Relaxed structures: PbO on PtS2

In the stack, the two sheets are strained by up to about 3% to share a cell.

The stack (O22Pb22Pt16S32), relaxed in r2SCAN+rVV10:
92
Lattice="12.5884 0 0 3.8259 13.63 0 0 0 22.3544" pbc="T T F"
S 10.645 0.581 6.997
S 1.443 1.429 7
S 4.826 2.279 7
S 8.215 3.131 7.001
S 11.6 3.983 6.998
S 2.401 4.836 6.997
S 5.783 5.689 6.993
S 9.17 6.539 6.989
S 12.553 7.39 6.984
S 3.355 8.239 6.985
S 6.739 9.092 6.989
S 10.128 9.945 6.993
S 13.514 10.801 6.994
S 4.316 11.657 6.995
S 7.701 12.511 6.994
S 11.09 13.362 6.995
Pt 7.728 5.112 8.245
Pt 11.113 5.965 8.241
Pt 14.499 6.816 8.239
Pt 5.297 7.667 8.241
Pt 8.684 8.515 8.242
Pt 12.073 9.367 8.242
Pt 2.872 10.219 8.24
Pt 6.259 11.074 8.241
Pt 9.644 11.928 8.242
Pt 13.03 12.78 8.247
Pt -0.001 0.001 8.251
Pt 3.386 0.853 8.256
Pt 6.771 1.705 8.255
Pt 10.158 2.557 8.256
Pt 0.956 3.408 8.252
Pt 4.343 4.26 8.251
S 5.328 0.27 9.507
S 8.714 1.129 9.51
S 12.101 1.981 9.511
S 2.901 2.834 9.51
S 6.289 3.687 9.504
S 9.672 4.543 9.497
S 13.053 5.393 9.488
S 3.847 6.243 9.491
S 7.234 7.09 9.493
S 10.625 7.942 9.498
S 14.019 8.794 9.497
S 4.822 9.648 9.493
S 8.21 10.494 9.487
S 11.593 11.341 9.486
S 14.975 12.186 9.492
S 5.769 13.044 9.5
Pb 2.202 0.796 12.932
Pb 5.983 2.027 12.929
Pb 9.764 3.259 12.933
Pb 13.549 4.497 12.938
Pb 4.746 5.74 12.938
Pb 8.526 6.983 12.934
Pb 12.3 8.223 12.931
Pb 3.483 9.462 12.934
Pb 7.26 10.705 12.939
Pb 11.045 11.95 12.942
Pb 14.833 13.192 12.938
O 0.313 0.17 14.127
O 4.092 1.409 14.126
O 7.871 2.647 14.126
O 11.653 3.887 14.127
O 2.849 5.128 14.127
O 6.632 6.368 14.127
O 10.411 7.605 14.129
O 14.186 8.843 14.13
O 5.374 10.08 14.131
O 9.157 11.321 14.128
O 12.943 12.56 14.128
O 6.602 0.175 14.163
O 10.385 1.41 14.166
O 1.579 2.644 14.164
O 5.362 3.883 14.159
O 9.142 5.122 14.155
O 12.921 6.363 14.153
O 4.114 7.603 14.154
O 7.895 8.843 14.154
O 11.674 10.083 14.153
O 15.455 11.326 14.153
O 6.646 12.566 14.158
Pb 7.251 4.506 15.35
Pb 11.031 5.745 15.349
Pb 2.223 6.984 15.349
Pb 6.004 8.223 15.349
Pb 9.785 9.463 15.349
Pb 13.566 10.702 15.349
Pb 8.494 0.791 15.353
Pb 12.276 2.029 15.353
Pb 3.47 3.267 15.351
Pb 4.758 11.942 15.35
Pb 8.538 13.182 15.351
